Relaxed structures from a DFT study of a vacancy of Ga next to interstitial H in GaAs (F-43m)

They can include metastable forms, forms that only their symmetry keeps from distorting, and reference structures, such as a clean host or a free molecule. Many lattices were held, and may come from another functional. Learned potentials proposed many of the starting structures, and made any amorphous part.

A supercell with the defect (108 As, 107 Ga and 1 H atoms, charge -2), relaxed in r2SCAN:
216
Lattice="0 0 -17.0037 17.0042 0 0 0 -17.0043 0" pbc="T T T"
Ga 5.652 -17.001 -17.002
Ga 0.003 -11.352 -17.001
Ga 11.348 -5.656 -16.997
Ga 14.244 -2.76 -16.924
H 0.64 -16.342 -16.365
As 15.727 -1.265 -15.728
As 7.086 -15.589 -15.589
As 12.782 -15.593 -15.591
As 9.923 -12.756 -15.587
As 15.565 -12.769 -15.612
As 4.259 -12.745 -15.591
As 1.414 -9.917 -15.589
As 7.089 -9.915 -15.587
As 12.753 -9.919 -15.588
As 4.247 -7.079 -15.588
As 9.922 -7.082 -15.588
As 15.587 -7.078 -15.589
As 7.083 -4.25 -15.589
As 1.407 -4.216 -15.597
As 12.764 -4.238 -15.593
As 4.231 -1.438 -15.615
As 9.925 -1.416 -15.589
As 1.518 -15.482 -15.486
Ga 16.901 -2.778 -14.252
Ga 5.669 -14.174 -14.174
Ga 11.357 -14.191 -14.19
Ga 2.83 -11.335 -14.174
Ga 8.506 -11.341 -14.174
Ga 14.175 -11.348 -14.183
Ga 5.663 -8.498 -14.175
Ga 11.338 -8.502 -14.172
Ga 17 -8.496 -14.173
Ga 8.501 -5.666 -14.172
Ga 14.166 -5.658 -14.169
Ga 2.81 -5.643 -14.194
Ga 5.654 -2.827 -14.185
Ga 11.345 -2.837 -14.169
Ga 14.219 -0.098 -14.245
Ga 8.507 -0.004 -14.173
Ga 16.965 -14.145 -14.145
Ga 2.854 -0.039 -14.149
As 9.923 -15.587 -12.756
As 15.564 -15.612 -12.771
As 7.085 -12.754 -12.754
As 12.754 -12.757 -12.757
As 4.249 -9.919 -12.754
As 9.919 -9.921 -12.754
As 15.585 -9.921 -12.756
As 1.416 -7.079 -12.757
As 7.083 -7.085 -12.754
As 12.752 -7.086 -12.753
As 9.917 -4.252 -12.753
As 4.245 -4.249 -12.759
As 15.59 -4.248 -12.758
As 1.389 -1.438 -12.773
As 7.082 -1.418 -12.757
As 12.753 -1.414 -12.755
As 4.256 -15.591 -12.748
As 1.413 -12.745 -12.745
Ga 0.002 -17.001 -11.352
Ga 2.83 -14.174 -11.335
Ga 8.506 -14.174 -11.339
Ga 14.175 -14.183 -11.347
Ga -0.002 -11.329 -11.329
Ga 5.666 -11.338 -11.338
Ga 11.341 -11.341 -11.34
Ga 2.829 -8.498 -11.341
Ga 8.502 -8.502 -11.338
Ga 14.17 -8.502 -11.337
Ga 5.663 -5.663 -11.341
Ga 11.338 -5.666 -11.336
Ga 16.996 -5.662 -11.343
Ga 2.819 -2.827 -11.35
Ga 8.502 -2.833 -11.338
Ga 14.168 -2.837 -11.346
Ga 5.673 0 -11.331
Ga 11.341 -0.006 -11.34
As 1.415 -15.589 -9.918
As 7.088 -15.587 -9.915
As 12.753 -15.589 -9.919
As 4.25 -12.754 -9.919
As 9.92 -12.754 -9.92
As 15.586 -12.756 -9.92
As 1.417 -9.915 -9.915
As 7.084 -9.92 -9.92
As 12.753 -9.92 -9.919
As 4.25 -7.085 -9.921
As 9.919 -7.085 -9.919
As 15.587 -7.084 -9.918
As 1.415 -4.25 -9.921
As 7.084 -4.251 -9.92
As 12.754 -4.25 -9.916
As 4.247 -1.418 -9.922
As 9.919 -1.417 -9.918
As 15.587 -1.416 -9.924
Ga 5.664 -14.174 -8.498
Ga 11.339 -14.173 -8.5
Ga 17 -14.174 -8.497
Ga 2.83 -11.341 -8.499
Ga 8.503 -11.338 -8.501
Ga 14.171 -11.339 -8.5
Ga 5.666 -8.502 -8.502
Ga 11.339 -8.502 -8.5
Ga 17.002 -8.498 -8.497
Ga 2.831 -5.666 -8.503
Ga 8.503 -5.666 -8.501
Ga 14.173 -5.663 -8.498
Ga 0 -2.829 -8.5
Ga 5.666 -2.833 -8.502
Ga 11.342 -2.831 -8.497
Ga 2.831 -0.004 -8.497
Ga 8.506 -0.001 -8.498
Ga 14.176 0 -8.499
As 4.248 -15.587 -7.081
As 9.923 -15.589 -7.081
As 15.588 -15.59 -7.078
As 1.417 -12.757 -7.081
As 7.084 -12.754 -7.084
As 12.754 -12.755 -7.084
As 4.25 -9.921 -7.085
As 9.92 -9.919 -7.085
As 15.588 -9.919 -7.083
As 1.416 -7.082 -7.083
As 7.085 -7.085 -7.085
As 12.754 -7.084 -7.083
As 4.251 -4.252 -7.087
As 9.921 -4.25 -7.083
As 15.587 -4.246 -7.08
As 1.415 -1.416 -7.08
As 7.086 -1.417 -7.085
As 12.758 -1.417 -7.079
Ga 11.351 -16.998 -5.653
Ga 8.504 -14.173 -5.665
Ga 14.169 -14.171 -5.655
Ga 5.664 -11.341 -5.663
Ga 11.339 -11.337 -5.665
Ga 16.998 -11.344 -5.661
Ga 2.832 -8.502 -5.666
Ga 8.504 -8.502 -5.666
Ga 14.174 -8.499 -5.662
Ga 0.007 -5.656 -5.656
Ga 5.668 -5.666 -5.667
Ga 11.343 -5.661 -5.661
Ga 2.835 -2.837 -5.659
Ga 8.507 -2.831 -5.663
Ga 5.663 -0.006 -5.663
Ga 2.814 -14.191 -5.647
Ga 14.191 -2.814 -5.642
Ga 0 -0.002 -5.639
As 7.085 -15.589 -4.251
As 4.247 -12.757 -4.25
As 9.92 -12.754 -4.25
As 1.416 -9.919 -4.251
As 7.085 -9.92 -4.251
As 4.251 -7.086 -4.252
As 7.088 -4.25 -4.251
As 4.249 -1.414 -4.251
As 1.412 -15.593 -4.222
As 12.77 -15.597 -4.234
As 15.594 -12.76 -4.245
As 12.755 -9.918 -4.249
As 9.921 -7.084 -4.25
As 15.587 -7.079 -4.246
As 1.411 -4.238 -4.24
As 12.758 -4.246 -4.246
As 9.925 -1.417 -4.246
As 15.595 -1.411 -4.217
Ga 14.248 -16.932 -2.756
Ga 16.91 -14.255 -2.777
Ga 5.657 -14.183 -2.829
Ga 11.349 -14.171 -2.835
Ga 2.821 -11.348 -2.829
Ga 8.504 -11.339 -2.833
Ga 14.169 -11.349 -2.835
Ga 0.001 -8.5 -2.829
Ga 5.667 -8.502 -2.834
Ga 11.342 -8.499 -2.83
Ga 2.835 -5.658 -2.838
Ga 8.507 -5.663 -2.831
Ga 14.191 -5.642 -2.813
Ga 0.08 -2.76 -2.76
Ga 5.658 -2.837 -2.837
Ga 11.362 -2.814 -2.813
Ga 2.759 -0.098 -2.785
Ga 8.505 0 -2.829
As 4.233 -15.612 -1.441
As 9.926 -15.59 -1.416
As 1.391 -12.769 -1.439
As 7.084 -12.756 -1.419
As 12.759 -12.76 -1.411
As 4.248 -9.921 -1.419
As 9.921 -9.919 -1.417
As 15.588 -9.924 -1.416
As 1.414 -7.078 -1.417
As 7.086 -7.084 -1.417
As 12.758 -7.079 -1.417
As 4.247 -4.248 -1.415
As 9.924 -4.246 -1.417
As 15.594 -4.213 -1.411
As 7.08 -1.416 -1.417
As 12.787 -1.411 -1.409
As 15.741 -15.739 -1.263
As 1.277 -1.265 -1.277
Ga 14.227 -14.255 -0.095
Ga 2.753 -2.778 -0.103
Ga 8.507 -14.174 -0.004
Ga 2.859 -14.145 -0.039
Ga 5.675 -11.329 -0.002
Ga 11.343 -11.344 -0.007
Ga 2.831 -8.497 -0.005
Ga 8.507 -8.498 -0.002
Ga 14.175 -8.5 0.001
Ga 5.662 -5.662 -0.008
Ga 17.002 -5.638 -0.002
Ga 8.504 -2.829 0
Ga 11.365 -0.002 0
